Relaxed surfaces of IrTe3 (Im-3)

Miller indices refer to the conventional cell with roughly a = 9.6 Å. A slab's termination, or an adsorbate's site, needn't be the most stable one. Unless it was free, the lattice is the bulk crystal's, which may come from another functional.

A (110) slab (8 Ir and 24 Te atoms), relaxed in r2SCAN+rVV10:
32
Lattice="8.3289 0 0 -2.7763 7.8525 0 0 0 27.921" pbc="T T F"
Te 7.063 0.722 7.363
Te -1.465 5.025 8.319
Te 0.165 7.332 8.319
Ir -2.4 7.413 8.976
Te 5.352 1.933 9.262
Te 0.787 2.106 9.474
Te 3.667 6.179 9.476
Ir -1.181 3.552 10.516
Ir 1.647 7.554 10.517
Te 2.642 1.621 11.6
Te 4.742 4.589 11.599
Te 0.3 5.505 11.597
Te 7.328 2.272 12.774
Te 2.916 7.808 12.775
Te 1.706 4.512 13.891
Ir 1.306 1.849 13.962
Ir 4.084 5.774 13.959
Te -1.868 7.038 14.03
Te 3.614 1.426 15.146
Te 5.252 3.74 15.147
Te -0.03 2.075 16.322
Te -0.462 6.044 16.324
Te 3.424 6.958 16.321
Ir 3.796 0.145 17.404
Ir 6.519 3.997 17.405
Te 1.827 1.59 18.445
Te 4.499 5.37 18.447
Te 5.591 1.764 18.659
Ir 2.237 4.135 18.945
Te -0.327 4.22 19.602
Te 1.305 6.526 19.602
Te 3.879 2.973 20.558

A (110) slab (8 Ir and 24 Te atoms), relaxed in r2SCAN+rVV10 with the first 11 atoms held:
32
Lattice="8.3289 0 0 -2.7763 7.8525 0 0 0 26.868" pbc="T T F"
Ir 4.164 0 11.749
Ir -1.388 3.926 11.749
Te 1.83 0.765 12.802
Te 5.442 5.872 12.802
Te 5.442 2.041 12.908
Te 0.111 3.987 13.96
Te 1.83 6.419 13.96
Te 3.722 3.257 15.013
Ir 1.388 1.963 15.149
Ir 4.164 5.889 15.149
Te 7.383 0.669 15.285
Te -0.422 1.988 6.965
Te 3.537 7.587 6.965
Te 2.08 4.418 8.141
Te -1.586 7.011 8.387
Ir 1.518 1.841 8.688
Ir 4.323 5.808 8.688
Te 3.916 1.33 9.437
Te 5.604 3.717 9.437
Te 0.124 5.802 10.499
Te 0.169 1.969 10.808
Te 3.753 7.037 10.808
Te -1.823 5.247 16.21
Te -0.002 7.822 16.21
Te 1.147 3.252 17.511
Te 2.869 5.687 17.511
Te 6.459 1.322 17.908
Ir -1.288 3.875 18.233
Ir 1.47 7.775 18.233
Te -0.056 5.929 19.566
Te 3.514 1.703 19.909
Te 5.118 3.972 19.909

A (100) slab (12 Ir and 36 Te atoms), relaxed in r2SCAN+rVV10:
48
Lattice="9.6173 0 0 0 9.6173 0 0 0 28.746" pbc="T T F"
Te 6.722 1.388 7.383
Te 6.722 8.23 7.383
Te 0.097 3.257 8.622
Te 0.097 6.361 8.622
Te 3.403 4.809 8.779
Te 6.394 4.809 8.791
Te 1.712 0 9.006
Ir 2.505 2.518 9.731
Ir 2.505 7.099 9.731
Ir 7.274 2.418 9.779
Ir 7.274 7.199 9.779
Te 8.434 0 10.441
Te 4.826 1.63 10.421
Te 4.826 7.987 10.421
Te 1.657 3.293 11.998
Te 1.657 6.324 11.998
Te 7.99 3.377 12.07
Te 7.99 6.24 12.07
Te 1.622 0 13.392
Te 4.805 1.753 13.383
Te 4.805 7.865 13.383
Te 8.135 0 13.565
Ir 2.404 2.404 14.373
Ir 7.213 2.404 14.373
Ir 2.404 7.213 14.373
Ir 7.213 7.213 14.373
Te 6.291 4.809 15.181
Te 0.004 3.056 15.363
Te 3.187 4.809 15.354
Te 0.004 6.561 15.363
Te 6.436 1.432 16.676
Te 3.152 1.515 16.748
Te 3.152 8.102 16.748
Te 6.436 8.186 16.676
Te 9.6 3.179 18.325
Te 5.992 4.809 18.305
Te 9.6 6.439 18.325
Ir 2.304 2.29 19.015
Ir 7.152 2.39 18.967
Ir 7.152 7.227 18.967
Ir 2.304 7.327 19.015
Te 3.097 4.809 19.74
Te 1.405 0 19.967
Te 8.032 0 19.955
Te 4.711 1.552 20.124
Te 4.711 8.065 20.124
Te 7.704 3.421 21.363
Te 7.704 6.196 21.363

A (310) slab (16 Ir and 48 Te atoms), relaxed in r2SCAN+rVV10 with the first 26 atoms held:
64
Lattice="9.6173 0 0 -4.8087 15.2063 0 0 0 26.3371" pbc="T T F"
Te 4.809 12.589 10.995
Te 4.809 2.402 11.143
Te -1.489 9.05 11.587
Te 1.489 9.05 11.587
Te 3.128 5.612 12.011
Te 6.49 5.612 12.011
Ir 2.404 3.041 12.119
Ir 7.213 3.041 12.119
Te 1.681 0.471 12.227
Te 7.936 0.471 12.227
Te -1.489 12.239 12.65
Te 1.489 12.239 12.65
Te 0 3.681 13.095
Te 4.809 8.7 13.243
Ir -2.404 7.603 13.639
Ir 2.404 7.603 13.639
Te 0 6.506 14.036
Te 4.809 11.526 14.184
Te 3.32 2.967 14.629
Te 6.298 2.967 14.629
Te -3.128 14.735 15.052
Te 3.128 14.735 15.052
Ir -2.404 12.165 15.16
Ir 2.404 12.165 15.16
Te -1.681 9.595 15.268
Te 1.681 9.595 15.268
Te 3.325 7.47 8.153
Te 6.292 7.47 8.153
Te 0 8.822 8.183
Te -3.428 14.83 8.459
Te 3.428 14.83 8.459
Te 4.809 4.342 8.837
Te -1.497 12.006 8.802
Te 1.497 12.006 8.802
Te 4.809 10.576 9.02
Ir -2.339 9.609 9.218
Ir 2.339 9.609 9.218
Ir 2.458 5.45 9.487
Ir 7.159 5.45 9.487
Te 1.469 3.076 9.625
Te 8.148 3.076 9.625
Te 0 6.397 9.76
Te 0 14.879 10.016
Ir -2.376 13.758 10.68
Ir 2.376 13.758 10.68
Te 3.254 6.044 15.611
Te 6.364 6.044 15.611
Te 0 2.713 16.297
Te 0 12.684 16.354
Ir 2.42 1.475 16.606
Ir 7.197 1.475 16.606
Te 4.809 0.323 17.244
Te -3.442 11.997 17.597
Te 3.442 11.997 17.597
Ir 2.431 5.817 17.963
Ir 7.186 5.817 17.963
Te 0 4.784 18.256
Te 3.326 3.387 18.405
Te 6.291 3.387 18.405
Te -1.404 8.111 18.462
Te 1.404 8.111 18.462
Te 1.36 0.156 18.673
Te 8.258 0.156 18.673
Te 4.809 6.65 19.021
